Relaxed structures from a DFT study of CH3F adsorbed on Si(100)-(2×1), with one OH and one H on each dimer, and every OH on the same side of the row

They can include metastable forms and reference structures, such as a clean host or a free molecule. Learned potentials proposed many of the starting structures, and made any amorphous part.

A slab (CFH27O4Si56), relaxed in r2SCAN+rVV10 with the first 32 atoms held:
89
Lattice="10.8715 0 0 0 10.8715 0 0 0 28" pbc="T T F"
H 0.806 0.806 5.006
H 6.239 0.804 5
H 1.912 1.912 5.006
H 7.35 1.914 5
H 3.524 3.524 5.006
H 8.957 3.522 5
H 4.63 4.63 5.006
H 10.068 4.632 5
H 0.804 6.239 5
H 6.242 6.242 5.006
H 7.348 7.348 5.006
H 1.914 7.35 5
H 3.522 8.957 5
H 8.959 8.959 5.006
H 4.632 10.068 5
H 10.066 10.066 5.006
Si 0 0 5.928
Si 5.436 0 5.928
Si 2.718 2.718 5.928
Si 8.154 2.718 5.928
Si 0 5.436 5.928
Si 5.436 5.436 5.928
Si 2.718 8.154 5.928
Si 8.154 8.154 5.928
Si 4.077 1.359 7.287
Si 9.513 1.359 7.287
Si 1.359 4.077 7.287
Si 6.795 4.077 7.287
Si 4.077 6.795 7.287
Si 9.513 6.795 7.287
Si 1.359 9.513 7.287
Si 6.795 9.513 7.287
Si 8.132 0.024 8.643
Si 5.461 2.703 8.644
Si 10.848 2.74 8.644
Si 8.168 5.412 8.644
Si 2.697 5.459 8.645
Si 0.029 8.135 8.642
Si 5.412 8.175 8.645
Si 2.737 10.843 8.643
Si 1.353 1.349 9.918
Si 4.084 4.087 9.927
Si 6.781 6.785 9.927
Si 9.521 9.518 9.917
Si 6.798 1.366 10.077
Si 9.507 4.075 10.078
Si 1.367 6.801 10.081
Si 4.072 9.507 10.082
Si 2.742 2.689 11.214
Si 8.181 8.128 11.212
Si 10.869 0.001 11.26
Si 5.425 5.442 11.28
Si 5.439 0 11.461
Si 8.154 2.718 11.489
Si 0.006 5.433 11.459
Si 2.727 8.146 11.5
Si 4.019 1.421 12.727
Si 1.442 3.985 12.659
Si 6.725 4.145 12.744
Si 9.453 6.851 12.72
Si 6.878 9.424 12.656
Si 1.293 9.582 12.735
Si 9.577 1.294 12.76
Si 4.136 6.727 12.802
Si 2.216 0.512 13.937
Si 0.517 2.24 13.942
Si 7.66 5.94 13.944
Si 10.363 8.653 13.932
Si 8.627 10.341 13.927
Si 4.929 3.217 13.95
Si 3.173 4.889 13.963
Si 5.974 7.679 13.952
H 2.581 0.154 15.344
H 5.291 2.835 15.349
H 8.039 5.584 15.345
H 10.707 8.286 15.34
O 0.088 2.717 15.475
O 2.498 5.125 15.458
O 5.604 8.212 15.483
O 8.013 10.636 15.453
H 2.69 8.193 15.646
H 0.641 3.417 15.842
H 6.205 8.888 15.818
H 8.536 0.329 16.03
H 2.926 5.708 16.104
C 2.785 8.278 16.73
H 3.509 9.048 16.98
F 3.263 7.056 17.231
H 1.816 8.472 17.188

A slab (CFH27O4Si56), relaxed in r2SCAN+rVV10 with the first 32 atoms held:
89
Lattice="10.8715 0 0 0 10.8715 0 0 0 28" pbc="T T F"
H 0.806 0.806 5.006
H 6.239 0.804 5
H 1.912 1.912 5.006
H 7.35 1.914 5
H 3.524 3.524 5.006
H 8.957 3.522 5
H 4.63 4.63 5.006
H 10.068 4.632 5
H 0.804 6.239 5
H 6.242 6.242 5.006
H 7.348 7.348 5.006
H 1.914 7.35 5
H 3.522 8.957 5
H 8.959 8.959 5.006
H 4.632 10.068 5
H 10.066 10.066 5.006
Si 0 0 5.928
Si 5.436 0 5.928
Si 2.718 2.718 5.928
Si 8.154 2.718 5.928
Si 0 5.436 5.928
Si 5.436 5.436 5.928
Si 2.718 8.154 5.928
Si 8.154 8.154 5.928
Si 4.077 1.359 7.287
Si 9.513 1.359 7.287
Si 1.359 4.077 7.287
Si 6.795 4.077 7.287
Si 4.077 6.795 7.287
Si 9.513 6.795 7.287
Si 1.359 9.513 7.287
Si 6.795 9.513 7.287
Si 8.13 0.022 8.644
Si 5.454 2.692 8.643
Si 10.85 2.742 8.643
Si 8.176 5.421 8.644
Si 2.694 5.457 8.644
Si 0.018 8.129 8.643
Si 5.414 8.178 8.645
Si 2.746 10.851 8.643
Si 1.367 1.364 9.917
Si 4.071 4.069 9.922
Si 6.799 6.805 9.928
Si 9.504 9.504 9.921
Si 6.787 1.352 10.081
Si 9.514 4.083 10.075
Si 1.355 6.794 10.079
Si 4.083 9.517 10.083
Si 5.452 5.416 11.223
Si 0.024 10.847 11.213
Si 2.72 2.712 11.259
Si 8.149 8.162 11.271
Si 8.154 2.716 11.457
Si 0 5.436 11.484
Si 2.724 8.15 11.466
Si 5.442 10.863 11.501
Si 9.589 1.269 12.659
Si 4.008 1.421 12.744
Si 1.421 4.007 12.747
Si 6.733 4.136 12.722
Si 4.158 6.711 12.683
Si 9.443 6.862 12.738
Si 1.296 9.571 12.722
Si 6.861 9.443 12.787
Si 2.202 0.502 13.938
Si 0.469 2.189 13.921
Si 4.931 3.228 13.933
Si 3.226 4.946 13.938
Si 7.652 5.922 13.946
Si 10.374 8.658 13.943
Si 5.925 7.61 13.962
Si 8.685 10.394 13.955
H 5.296 2.892 15.343
H 8.016 5.544 15.346
H 10.753 8.299 15.343
H 2.528 0.142 15.352
O 8.33 0.057 15.493
O 10.734 2.498 15.45
O 2.766 5.383 15.478
O 5.433 7.913 15.52
H 5.291 8.854 15.699
F 5.272 10.662 15.693
H 8.94 0.736 15.807
H 3.329 6.045 15.895
H 0.385 3.084 16.006
H 6.267 1.177 16.774
C 5.591 0.344 16.945
H 4.661 0.673 17.407
H 6.081 10.445 17.539

A slab (CFH27O4Si56), relaxed in r2SCAN+rVV10 with the first 32 atoms held:
89
Lattice="10.8715 0 0 0 10.8715 0 0 0 28" pbc="T T F"
H 0.806 0.806 5.006
H 6.239 0.804 5
H 1.912 1.912 5.006
H 7.35 1.914 5
H 3.524 3.524 5.006
H 8.957 3.522 5
H 4.63 4.63 5.006
H 10.068 4.632 5
H 0.804 6.239 5
H 6.242 6.242 5.006
H 7.348 7.348 5.006
H 1.914 7.35 5
H 3.522 8.957 5
H 8.959 8.959 5.006
H 4.632 10.068 5
H 10.066 10.066 5.006
Si 0 0 5.928
Si 5.436 0 5.928
Si 2.718 2.718 5.928
Si 8.154 2.718 5.928
Si 0 5.436 5.928
Si 5.436 5.436 5.928
Si 2.718 8.154 5.928
Si 8.154 8.154 5.928
Si 4.077 1.359 7.287
Si 9.513 1.359 7.287
Si 1.359 4.077 7.287
Si 6.795 4.077 7.287
Si 4.077 6.795 7.287
Si 9.513 6.795 7.287
Si 1.359 9.513 7.287
Si 6.795 9.513 7.287
Si 8.129 0.022 8.644
Si 5.455 2.692 8.644
Si 10.85 2.741 8.642
Si 8.176 5.42 8.645
Si 2.695 5.458 8.642
Si 0.018 8.131 8.643
Si 5.414 8.178 8.645
Si 2.745 10.852 8.644
Si 1.365 1.364 9.919
Si 4.071 4.071 9.92
Si 6.799 6.806 9.927
Si 9.503 9.506 9.923
Si 6.787 1.35 10.082
Si 9.514 4.08 10.075
Si 1.359 6.795 10.076
Si 4.087 9.52 10.084
Si 5.451 5.418 11.223
Si 0.019 10.851 11.22
Si 2.722 2.712 11.255
Si 8.148 8.162 11.271
Si 8.154 2.711 11.459
Si 0.005 5.434 11.477
Si 2.725 8.154 11.465
Si 5.444 10.864 11.506
Si 9.585 1.269 12.676
Si 4.009 1.426 12.743
Si 1.422 4.006 12.741
Si 6.733 4.133 12.716
Si 4.15 6.708 12.687
Si 9.453 6.86 12.727
Si 1.3 9.575 12.721
Si 6.862 9.441 12.792
Si 2.204 0.507 13.935
Si 0.472 2.193 13.924
Si 4.933 3.231 13.933
Si 3.224 4.941 13.94
Si 7.663 5.921 13.927
Si 5.923 7.599 13.947
Si 10.383 8.65 13.936
Si 8.689 10.379 13.963
F 5.362 10.846 15.186
H 2.522 0.145 15.35
H 5.308 2.904 15.342
H 8.018 5.553 15.333
H 10.758 8.287 15.337
O 10.757 2.519 15.457
O 2.76 5.378 15.48
O 5.352 7.843 15.5
O 8.339 10.86 15.521
H 8.915 0.689 15.848
H 3.318 6.047 15.891
H 0.409 3.124 15.991
H 5.928 8.36 16.07
C 5.246 0.097 16.57
H 4.825 1.077 16.796
H 4.579 10.182 16.926
H 6.245 0.005 16.997

A slab (CFH27O4Si56), relaxed in r2SCAN+rVV10 with the first 32 atoms held:
89
Lattice="10.8715 0 0 0 10.8715 0 0 0 28" pbc="T T F"
H 0.806 0.806 5.006
H 6.239 0.804 5
H 1.912 1.912 5.006
H 7.35 1.914 5
H 3.524 3.524 5.006
H 8.957 3.522 5
H 4.63 4.63 5.006
H 10.068 4.632 5
H 0.804 6.239 5
H 6.242 6.242 5.006
H 7.348 7.348 5.006
H 1.914 7.35 5
H 3.522 8.957 5
H 8.959 8.959 5.006
H 4.632 10.068 5
H 10.066 10.066 5.006
Si 0 0 5.928
Si 5.436 0 5.928
Si 2.718 2.718 5.928
Si 8.154 2.718 5.928
Si 0 5.436 5.928
Si 5.436 5.436 5.928
Si 2.718 8.154 5.928
Si 8.154 8.154 5.928
Si 4.077 1.359 7.287
Si 9.513 1.359 7.287
Si 1.359 4.077 7.287
Si 6.795 4.077 7.287
Si 4.077 6.795 7.287
Si 9.513 6.795 7.287
Si 1.359 9.513 7.287
Si 6.795 9.513 7.287
Si 8.13 0.022 8.644
Si 5.454 2.692 8.643
Si 10.85 2.742 8.643
Si 8.176 5.421 8.644
Si 2.695 5.457 8.644
Si 0.018 8.129 8.643
Si 5.415 8.178 8.645
Si 2.746 10.851 8.643
Si 1.368 1.364 9.917
Si 4.071 4.07 9.922
Si 6.799 6.805 9.928
Si 9.504 9.504 9.921
Si 6.788 1.353 10.081
Si 9.514 4.083 10.075
Si 1.356 6.794 10.079
Si 4.084 9.517 10.083
Si 5.452 5.417 11.225
Si 0.025 10.848 11.212
Si 2.721 2.712 11.258
Si 8.15 8.162 11.27
Si 8.154 2.717 11.459
Si 0 5.436 11.484
Si 2.725 8.15 11.466
Si 5.443 10.864 11.501
Si 9.591 1.27 12.659
Si 4.01 1.422 12.744
Si 1.422 4.006 12.746
Si 6.733 4.137 12.723
Si 4.159 6.713 12.687
Si 9.443 6.862 12.738
Si 1.297 9.572 12.721
Si 6.864 9.445 12.786
Si 2.204 0.501 13.938
Si 0.472 2.189 13.921
Si 4.931 3.228 13.934
Si 3.226 4.946 13.938
Si 7.652 5.924 13.947
Si 10.376 8.657 13.941
Si 5.926 7.615 13.964
Si 8.689 10.394 13.954
H 5.295 2.892 15.344
H 8.017 5.546 15.347
H 10.755 8.299 15.342
H 2.531 0.139 15.351
O 8.338 0.052 15.495
O 10.737 2.5 15.45
O 2.76 5.379 15.479
O 5.436 7.924 15.521
H 5.308 8.866 15.709
H 8.939 0.74 15.806
F 5.289 10.681 15.758
H 3.321 6.04 15.899
H 0.39 3.085 16.005
H 6.193 1.272 16.821
C 5.679 0.332 17.004
H 6.352 10.488 17.472
H 4.776 0.483 17.595
